Relaxed point defects in Si3N4 (P31c)

Each is one defect in a periodic cell, named by the atoms that it adds and removes. Nearby atoms may have rearranged, and its site needn't be the most stable one. Unless it was free, the lattice is the bulk crystal's, which may come from another functional.

One interstitial H atom (HN32Si24, net moment 1 μB), relaxed in r2SCAN with the lattice free:
57
Lattice="0 0 -11.2458 3.8775 6.7161 -11.2458 7.7551 0 11.2458" pbc="T T T"
N 3.874 6.701 -20.811
N 3.874 6.701 -18.001
N 6.715 6.411 -15.308
Si 5.189 5.58 -15.195
N 3.874 6.701 -15.191
Si 2.523 3.26 -14.023
N 1.249 2.091 -13.811
N 5.071 4.564 -13.811
N 2.709 4.082 -12.489
Si 4.185 4.999 -12.381
N 3.874 6.701 -12.377
Si 7.531 6.155 -11.205
N 5.119 4.587 -10.995
N 9.176 6.68 -10.995
N 6.72 6.401 -9.676
Si 5.19 5.579 -9.569
Si 9.999 6.123 -9.569
N 3.874 2.224 -8.711
Si 5.446 2.875 -8.399
Si 2.524 3.26 -8.399
N 1.244 2.1 -8.184
N 5.082 4.564 -8.184
N 2.845 0.291 -6.868
N 6.063 2.3 -6.868
N 2.714 4.081 -6.868
Si 1.313 1.109 -6.758
Si 4.189 4.999 -6.758
N 7.752 4.463 -5.892
Si 6.4 3.425 -5.589
Si 9.326 3.811 -5.589
Si 7.528 6.152 -5.589
N 5.123 4.587 -5.374
N 9.174 6.677 -5.374
N 6.583 2.591 -4.063
N 9.957 4.387 -4.063
Si 10 6.123 -3.949
N 3.874 2.224 -3.083
Si 3.652 0.535 -2.778
Si 5.447 2.876 -2.778
N 5.302 0.017 -2.565
H 7.752 4.463 -2.593
N 2.848 0.286 -1.243
N 6.066 2.304 -1.243
Si 6.122 0.568 -1.136
Si 1.316 1.105 -1.136
N 7.752 4.463 -0.244
Si 6.396 3.425 0.041
Si 9.328 3.808 0.041
N 8.96 2.12 0.251
N 6.589 2.6 1.569
N 9.946 4.387 1.569
Si 8.066 1.686 1.677
Si 3.652 0.537 2.847
N 5.296 0.008 3.062
Si 6.12 0.564 4.488
N 8.958 2.124 5.872
Si 8.065 1.685 7.297

One interstitial Li atom (LiN48Si36), relaxed in r2SCAN with the lattice free:
85
Lattice="3.8833 -6.7261 -5.6129 -7.7666 0 -5.6129 3.8833 6.7261 -5.6129" pbc="T T T"
N 0 0.045 -15.196
N -1.156 -2.575 -12.511
N 2.883 0.397 -12.485
N -1.706 2.361 -12.512
Si 0.317 -1.66 -12.397
N 0.008 0.046 -12.387
Si -1.624 0.626 -12.393
Si 1.314 1.168 -12.4
Si -2.298 -2.847 -11.235
Si 3.661 -0.545 -11.235
Si -1.367 3.491 -11.233
N -2.676 -4.534 -11.015
N 1.263 -2.074 -11.015
N -2.452 0.027 -11.008
N 5.282 0.061 -10.999
N 1.263 2.19 -10.999
Li 3.887 2.285 -10.964
N -2.638 4.652 -11.008
N 2.727 -4.062 -9.7
N -1.686 -2.271 -9.7
N -4.911 -0.266 -9.709
N 2.857 -0.264 -9.707
N -1.154 2.668 -9.709
Si -3.569 -4.983 -9.591
Si 1.32 -1.076 -9.591
Si -1.623 -0.535 -9.586
Si 6.14 -0.539 -9.589
N 0.007 0.046 -9.583
Si 0.315 1.746 -9.589
Si -2.565 5.65 -9.586
N 3.887 2.285 -8.834
N 0.004 -4.441 -8.749
N -3.88 2.285 -8.74
Si -0.214 -6.13 -8.436
Si 1.575 -3.785 -8.436
Si -1.351 -3.407 -8.436
Si -4.103 0.595 -8.428
Si 3.67 0.583 -8.427
Si -2.304 2.938 -8.428
Si 5.47 2.949 -8.427
Si -5.233 3.324 -8.428
Si 2.521 3.325 -8.427
N -2.634 -4.559 -8.205
N 1.22 -2.098 -8.205
N -2.459 0.06 -8.203
N 5.31 0.068 -8.204
N 1.254 2.162 -8.204
N -2.662 4.629 -8.203
N 2.141 -4.365 -6.872
N -1.13 -2.627 -6.872
N -4.916 0.349 -6.898
N 2.866 0.365 -6.899
N -1.685 2.357 -6.898
N 2.735 4.13 -6.899
Si 2.258 -6.11 -6.787
Si 0.322 -1.654 -6.787
N 0.004 0.038 -6.774
Si -1.628 0.624 -6.784
Si -6.445 1.166 -6.784
Si 1.322 1.161 -6.78
Si 4.196 5.069 -6.78
N -3.897 -2.198 -5.945
N 3.896 -2.184 -5.945
N 0.012 4.512 -5.945
Si 2.568 -3.222 -5.622
Si -2.334 -2.829 -5.622
Si -4.109 -0.505 -5.622
Si 3.674 -0.493 -5.62
Si -1.349 3.482 -5.622
Si 1.587 3.859 -5.62
N 1.233 -2.12 -5.386
N -2.46 0.012 -5.402
N 1.217 2.178 -5.395
N 2.726 -4.057 -4.094
N -1.69 -2.274 -4.094
N -4.914 -0.262 -4.087
N 2.193 4.454 -4.096
Si 1.323 -1.077 -3.976
Si -1.624 -0.537 -3.979
N 0.004 0.039 -3.97
Si 0.316 1.742 -3.973
N 1.212 -2.099 -2.591
N -2.459 0.061 -2.592
N 1.249 2.168 -2.59
N -0.001 0.046 -1.161

One interstitial Al atom (AlN48Si36, net moment 1 μB), relaxed in r2SCAN with the lattice free:
85
Lattice="3.8852 -6.7294 -5.6427 -7.7704 0 -5.6427 3.8852 6.7294 -5.6427" pbc="T T T"
N -0.046 0.016 -15.288
N -1.715 2.325 -12.582
N -1.185 -2.627 -12.548
Si 0.273 -1.693 -12.458
N -0.024 0.012 -12.453
N 2.836 0.316 -12.543
Si -1.659 0.589 -12.458
Si 1.295 1.134 -12.466
Si -2.331 -2.903 -11.276
Si -1.372 3.43 -11.288
Si 3.643 -0.507 -11.245
N -2.705 -4.588 -11.074
N 1.239 -2.119 -11.079
N -2.468 -0.042 -11.074
N 5.299 -0.03 -11.079
N 1.196 2.142 -11.072
N -2.645 4.606 -11.072
N -1.219 2.511 -9.807
N 2.719 -4.102 -9.724
N -1.707 -2.338 -9.744
N -4.915 -0.303 -9.744
N 2.841 -0.321 -9.724
Si 0.294 1.653 -9.671
Si -2.618 5.632 -9.671
Si -3.597 -5.017 -9.642
Si 1.305 -1.149 -9.628
Si -1.651 -0.6 -9.642
Si 6.105 -0.572 -9.628
N -0.014 -0.041 -9.646
N -0.014 -4.523 -8.754
N -3.869 2.256 -8.754
N 3.843 2.257 -8.754
Si -0.228 -6.242 -8.462
Si -1.361 -3.474 -8.47
Si -4.105 0.564 -8.47
Si -2.274 2.93 -8.462
Si 5.426 2.899 -8.47
Si 2.462 3.302 -8.462
Si 1.554 -3.864 -8.442
Si 3.63 0.57 -8.442
Si -5.224 3.284 -8.442
N -2.658 -4.616 -8.253
N -2.467 0.013 -8.253
N 1.259 2.017 -8.282
N -2.785 4.614 -8.282
N 1.189 -2.167 -8.247
N 5.282 0.037 -8.247
Al -0.013 4.483 -7.982
N 2.185 -4.406 -6.905
N -1.179 -2.641 -6.94
N -4.917 0.306 -6.94
N 2.845 0.294 -6.905
N -1.715 2.305 -6.9
N 2.724 4.098 -6.9
Si 2.266 -6.136 -6.815
Si 0.296 -1.724 -6.816
N -0.021 -0.02 -6.81
Si -1.653 0.561 -6.823
Si -6.448 1.125 -6.816
Si 1.306 1.089 -6.815
Si 4.203 5.024 -6.823
N -3.899 -2.247 -5.9
N 3.872 -2.247 -5.942
N -0.013 4.483 -5.939
Si 2.519 -3.276 -5.633
Si -2.307 -2.897 -5.645
Si 3.657 -0.56 -5.633
Si -4.131 -0.543 -5.645
Si -1.406 3.415 -5.602
Si 1.607 3.811 -5.602
N 1.247 -2.11 -5.432
N -2.476 -0.029 -5.43
N 1.193 2.138 -5.436
N -1.588 -2.305 -4.164
N -5.003 -0.217 -4.164
N 2.697 -4.099 -4.101
N 2.17 4.412 -4.081
Si 1.322 -1.123 -3.999
Si -1.601 -0.565 -4.028
N 0.019 0.015 -4.003
Si 0.32 1.711 -3.985
N 1.199 -2.136 -2.61
N -2.399 0.088 -2.639
N 1.259 2.12 -2.604
N 0.005 -0.002 -1.167

One interstitial S atom (N48SSi36), relaxed in r2SCAN with the lattice free:
85
Lattice="3.886 -6.7307 -5.6353 -7.7719 0 -5.6353 3.886 6.7307 -5.6353" pbc="T T T"
N -0.011 0.014 -15.272
N -1.687 2.328 -12.551
N -1.169 -2.628 -12.529
Si 0.292 -1.693 -12.451
N 2.869 0.364 -12.519
N 0.003 0.013 -12.442
Si -1.631 0.591 -12.444
Si 1.316 1.146 -12.447
Si -2.308 -2.904 -11.257
Si -1.34 3.442 -11.261
Si 3.668 -0.469 -11.242
N -2.675 -4.591 -11.057
N 1.266 -2.11 -11.076
N -2.441 -0.032 -11.057
N 5.33 -0.032 -11.076
N 1.205 2.149 -11.058
N -2.609 4.622 -11.058
N 2.751 -4.082 -9.713
N -1.683 -2.331 -9.728
N -4.894 -0.304 -9.728
N 2.879 -0.332 -9.713
N -1.165 2.581 -9.747
Si -3.571 -5.018 -9.629
Si 1.329 -1.141 -9.622
Si -1.623 -0.595 -9.629
Si 6.137 -0.571 -9.622
N 0.01 -0.027 -9.637
Si 0.324 1.672 -9.639
Si -2.581 5.623 -9.639
N 0.003 -4.502 -8.752
N -3.857 2.243 -8.752
N 3.89 2.258 -8.752
Si -1.344 -3.461 -8.451
Si -4.085 0.555 -8.451
Si 5.465 2.904 -8.451
Si -0.195 -6.216 -8.439
Si 1.577 -3.86 -8.432
Si 3.659 0.574 -8.432
Si -2.274 2.928 -8.439
Si -5.199 3.284 -8.432
Si 2.505 3.286 -8.439
N 1.34 1.98 -8.292
N -2.823 4.589 -8.292
N -2.637 -4.609 -8.242
N 1.212 -2.16 -8.241
N -2.445 0.009 -8.242
N 5.314 0.04 -8.241
S 0.012 4.487 -7.767
N 2.213 -4.395 -6.894
N -1.155 -2.636 -6.916
N -4.894 0.307 -6.916
N 2.877 0.29 -6.894
N -1.732 2.292 -6.884
N 2.785 4.074 -6.884
Si 2.293 -6.127 -6.816
Si 0.321 -1.719 -6.809
N 0.004 -0.015 -6.807
Si -1.633 0.556 -6.812
Si -6.426 1.126 -6.809
Si 1.338 1.088 -6.816
Si 4.239 5.028 -6.812
N 0.012 4.487 -5.959
N -3.874 -2.244 -5.912
N 3.898 -2.244 -5.928
Si 2.543 -3.27 -5.621
Si -2.293 -2.893 -5.626
Si -4.103 -0.55 -5.626
Si 3.687 -0.558 -5.621
Si -1.411 3.4 -5.607
Si 1.664 3.798 -5.607
N 1.266 -2.109 -5.422
N -2.446 -0.042 -5.423
N 1.212 2.14 -5.441
N 2.728 -4.098 -4.093
N -1.635 -2.311 -4.111
N -4.936 -0.272 -4.111
N 2.177 4.413 -4.078
Si 1.344 -1.12 -3.994
Si -1.593 -0.567 -4.004
N 0.036 0.012 -4.001
Si 0.341 1.711 -3.987
N -2.368 0.16 -2.656
N 1.232 -2.133 -2.607
N 1.282 2.118 -2.605
N 0.028 0 -1.171

One interstitial B atom (BN48Si36, net moment 1 μB), relaxed in r2SCAN with the lattice free:
85
Lattice="3.9704 -6.7532 -5.5945 -7.8387 0.0218 -5.5508 3.9406 6.746 -5.6061" pbc="T T T"
N 0.003 0.014 -15.365
N -1.107 -2.603 -12.461
N 2.851 0.296 -12.474
N -1.628 2.304 -12.453
Si 0.373 -1.695 -12.35
N 0.027 0.006 -12.413
Si 1.34 1.147 -12.37
Si -1.616 0.574 -12.325
B 7.551 0.029 -11.398
Si -2.287 -2.852 -11.19
Si -1.28 3.426 -11.162
Si 3.578 -0.575 -11.148
N -2.594 -4.545 -10.96
N 1.319 -2.113 -10.971
N 1.234 2.166 -10.981
N -2.451 -0.017 -10.941
N -2.635 4.439 -10.88
N 5.073 0.128 -10.804
Si -3.565 -4.969 -9.591
N 2.795 -4.103 -9.616
N -1.664 -2.3 -9.649
Si 6.101 -0.586 -9.597
N -4.91 -0.277 -9.582
N 2.813 -0.333 -9.604
N 0.023 0.01 -9.577
N -1.087 2.634 -9.619
N 2.254 4.421 -9.635
Si -2.542 5.576 -9.589
Si 1.305 -1.135 -9.53
Si -1.599 -0.568 -9.536
Si 0.371 1.706 -9.538
N -3.853 2.319 -8.761
N -0.005 -4.514 -8.717
N 3.967 2.209 -8.715
Si -0.213 -6.205 -8.371
Si 1.561 -3.833 -8.399
Si -1.339 -3.455 -8.387
Si 3.707 0.531 -8.389
Si -4.009 0.632 -8.394
Si 5.563 2.838 -8.437
Si -2.28 2.938 -8.39
Si -5.228 3.334 -8.415
Si 2.618 3.254 -8.4
N -2.647 -4.609 -8.186
N 1.164 -2.153 -8.175
N 5.367 -0.014 -8.16
N -2.39 0.065 -8.166
N 1.328 2.1 -8.17
N -2.677 4.639 -8.162
N 2.804 4.083 -6.881
N 2.077 -4.328 -6.839
N -1.158 -2.635 -6.84
N 2.909 0.315 -6.838
N -4.623 0.539 -6.798
N -1.698 2.344 -6.841
Si 4.369 4.905 -6.753
Si 0.316 -1.702 -6.727
N 0.027 0.012 -6.725
Si -1.607 0.605 -6.709
Si 1.364 1.12 -6.734
Si -6.198 1.21 -6.725
Si 2.038 -6.039 -6.542
N -3.9 -2.221 -5.88
N 3.952 -2.243 -5.914
N -0.012 4.513 -5.898
Si 2.557 -3.232 -5.607
Si -2.319 -2.881 -5.568
Si 3.724 -0.553 -5.58
Si -4.045 -0.516 -5.567
Si -1.356 3.467 -5.567
Si 1.585 3.849 -5.639
N 1.303 -2.056 -5.36
N 1.194 2.163 -5.372
N -2.397 -0.037 -5.305
N 2.78 -4.125 -4.114
N -4.974 -0.306 -4.082
N 2.194 4.447 -4.113
Si 1.372 -1.108 -3.901
Si 0.323 1.726 -3.911
Si -1.62 -0.578 -3.844
N 0.022 0.009 -3.84
N 1.272 -2.244 -2.609
N 1.359 2.141 -2.599
N -2.527 0.046 -2.491
N 0.729 -0.185 -1.097

One interstitial O atom (N48OSi36), relaxed in r2SCAN with the lattice free:
85
Lattice="3.8643 -6.7768 -5.6458 -7.7573 -0.027 -5.6333 3.8737 6.7389 -5.5941" pbc="T T T"
N -0.002 -0.059 -15.227
N -1.189 -2.685 -12.554
N 2.833 0.228 -12.505
N -1.647 2.291 -12.5
Si 0.287 -1.773 -12.44
N -0.005 -0.059 -12.417
Si -1.632 0.544 -12.429
Si 1.31 1.071 -12.4
Si -2.311 -2.952 -11.259
Si 3.656 -0.694 -11.279
Si -1.343 3.421 -11.212
N -2.667 -4.644 -11.053
N 1.185 -2.248 -11.06
N 5.299 -0.145 -11.052
N -2.45 -0.064 -11.043
N 1.176 2.117 -11.037
N -2.631 4.581 -10.988
N 2.709 -4.167 -9.725
N -1.692 -2.365 -9.723
N 2.883 -0.726 -9.714
N -4.898 -0.316 -9.741
N -1.149 2.588 -9.69
N 2.098 4.444 -9.692
Si -3.549 -5.092 -9.626
Si 1.271 -1.277 -9.63
Si -1.622 -0.621 -9.617
Si 6.131 -0.636 -9.612
N 0.027 -0.054 -9.607
Si 0.332 1.666 -9.593
Si -2.548 5.589 -9.578
O 3.603 1.512 -9.537
N -0.014 -4.548 -8.742
N -3.874 2.224 -8.745
N 3.952 2.612 -8.713
Si 3.626 0.226 -8.505
Si -0.236 -6.237 -8.448
Si 1.563 -3.907 -8.43
Si -1.352 -3.494 -8.435
Si -4.09 0.532 -8.448
Si -2.302 2.874 -8.425
Si 5.567 3.005 -8.368
Si -5.231 3.253 -8.431
Si 2.463 3.39 -8.378
N -2.622 -4.677 -8.236
N 1.155 -2.229 -8.208
N -2.445 -0.006 -8.236
N 5.31 -0.029 -8.213
N 1.268 2.128 -8.21
N -2.668 4.565 -8.204
N 2.181 -4.459 -6.887
N -1.177 -2.659 -6.899
N -4.892 0.299 -6.907
N 2.866 0.266 -6.946
N -1.687 2.281 -6.904
N 2.719 4.175 -6.862
Si 2.242 -6.203 -6.805
Si 0.3 -1.743 -6.782
N 0.015 -0.025 -6.799
Si -1.621 0.553 -6.809
Si -6.425 1.114 -6.794
Si 1.336 1.109 -6.806
Si 4.221 5.063 -6.744
N -3.892 -2.26 -5.954
N 0.003 4.411 -6.006
N 3.872 -2.264 -5.935
Si 2.521 -3.307 -5.624
Si -2.332 -2.926 -5.633
Si -4.095 -0.569 -5.632
Si 3.668 -0.57 -5.628
Si -1.362 3.407 -5.627
Si 1.577 3.822 -5.608
N 1.247 -2.133 -5.392
N -2.455 -0.028 -5.425
N 1.245 2.114 -5.404
N 2.746 -4.119 -4.087
N -4.894 -0.324 -4.091
N 2.178 4.404 -4.069
Si 1.334 -1.115 -3.974
Si -1.642 -0.569 -3.995
N 0.001 -0.011 -3.979
Si 0.325 1.693 -3.981
N -2.443 0.043 -2.599
N 1.252 2.116 -2.592
N 1.334 -2.052 -2.525
N 0.017 0.02 -1.151
